Relaxed structures from a DFT study of the aqueous oxidation of the Ge-Si bond of GeH2(SiH3)-SiH3 (a cluster model of SiGe) by HO2⁻; 3 further explicit waters, multistep oxidation

They can include metastable forms and fragments. Learned potentials proposed many of the starting structures.

The reactants' complex (1 Ge, 15 H, 5 O and 2 Si atoms, charge -1, singlet), relaxed in B3LYP-D4 in a continuum of water:
23
pbc="F F F"
Si 1.302 -2.026 0.712
Ge 2.107 0.09 1.481
Si 0.404 1.695 1.971
O -1.06 0.303 -1.223
O -1.829 1.531 -1.429
O -2.401 -0.934 0.668
O 1.292 0.886 -2.25
O -1.888 -1.267 -3.174
H 2.447 -2.966 0.574
H 0.351 -2.594 1.701
H 0.625 -1.915 -0.602
H 3.08 0.687 0.438
H 2.93 -0.153 2.768
H 0.907 2.693 2.952
H -0.014 2.425 0.746
H -0.79 1.031 2.556
H -1.47 2.124 -0.746
H -1.861 -0.449 -0.034
H -2.125 -0.544 1.509
H 1.892 1.044 -1.508
H 0.407 0.656 -1.825
H -1.589 -0.663 -2.425
H -2.718 -1.654 -2.86

The products' complex (1 Ge, 15 H, 5 O and 2 Si atoms, charge -1, singlet), relaxed in B3LYP-D4 in a continuum of water:
23
pbc="F F F"
Si -2.285 -0.676 1.362
Ge -2.157 1.409 0.188
Si 0.099 -1.446 -2.104
O 0.751 -0.439 -1.029
O -0.42 1.762 -0.239
O 1.57 -1.133 1.366
O 3.03 0.892 -1.341
O 1.229 1.593 2.005
H -1.403 -0.645 2.555
H -1.88 -1.801 0.483
H -3.687 -0.9 1.807
H -2.578 2.615 1.05
H -2.971 1.4 -1.126
H -1.31 -1.079 -2.45
H 0.851 -1.476 -3.398
H 0.053 -2.861 -1.618
H 0.022 0.927 -0.596
H 1.26 -0.929 0.43
H 2.498 -1.39 1.271
H 2.175 0.381 -1.25
H 3.101 1.387 -0.511
H 1.424 0.635 1.899
H 0.628 1.773 1.246

An intermediate (1 Ge, 15 H, 5 O and 2 Si atoms, charge -1, singlet), relaxed in B3LYP-D4 in a continuum of water:
23
pbc="F F F"
Si 1.012 -3.296 -0.105
Ge 1.614 -1.023 -0.734
Si -2.549 -0.795 0.572
O -2.367 1.517 -0.471
O -1.898 0.764 0.683
O 1.121 3.493 -0.19
O -0.15 1.678 -1.853
O 0.593 1.572 1.709
H 2.008 -4.118 0.66
H 0.691 -4.139 -1.303
H -0.229 -3.355 0.73
H 2.061 -0.626 0.762
H 3.099 -1.426 -1.179
H -2.018 -1.448 1.786
H -4.027 -0.71 0.595
H -2.089 -1.45 -0.669
H -0.297 1.315 1.385
H 0.355 2.374 -1.367
H 1.007 2.854 0.557
H -1.518 1.584 -1.027
H 0.344 0.841 -1.645
H 2.079 3.564 -0.319
H 1.16 0.83 1.423

An intermediate (1 Ge, 15 H, 5 O and 2 Si atoms, charge -1, singlet), relaxed in B3LYP-D4 in a continuum of water:
23
pbc="F F F"
Si 2.893 0.388 -2.985
Ge 0.591 -0.274 -3.259
Si -0.748 -0.696 -1.076
O -1.556 -1.126 0.523
O -2.724 -0.301 0.792
O -0.233 -1.597 2.798
O -1.637 1.941 1.891
O -0.174 0.866 3.931
H 3.006 1.642 -2.18
H 3.672 -0.643 -2.234
H 3.667 0.644 -4.239
H 0.069 0.852 -4.23
H 0.744 -1.47 -4.274
H -0.506 0.721 -0.685
H -1.976 -0.967 -1.874
H 0.213 -1.784 -0.725
H -2.33 0.516 1.201
H -0.757 -2.242 3.295
H -0.739 -1.444 1.951
H -1.06 1.622 2.632
H -1.019 2.261 1.215
H -0.149 -0.059 3.571
H 0.752 1.152 3.962
